Relaxed structures: Co3Sn2 with Pt on 5 of 12 Co sites

The cell and atoms relaxed within their starting symmetry. The learned potential PET-MAD chose the sites of any additives.

The crystal (Co7Pt5Sn8), relaxed in r2SCAN:
20
Lattice="5.4861 0.0061 -0.0292 0.0082 7.3083 -0.036 -0.0446 -0.0416 8.3568" pbc="T T T"
Sn 4.118 3.185 0.839
Co 4.347 0.699 1.028
Pt 0.021 5.503 1.041
Pt 2.788 5.609 0.955
Sn 1.429 0.733 1.14
Sn 1.484 4.311 2.986
Pt 2.769 1.884 3.142
Co 5.464 1.912 3.07
Co 4.369 4.27 3.217
Sn 4.202 6.834 3.301
Sn 1.272 0.422 4.96
Co 1.036 2.962 5.148
Co -0.014 5.368 5.232
Pt 2.686 5.354 5.17
Sn 3.999 2.912 5.362
Sn 4.024 6.627 7.093
Co 1.129 6.649 7.211
Co -0.037 1.679 7.317
Pt 2.648 1.725 7.304
Sn 1.277 4.084 7.43
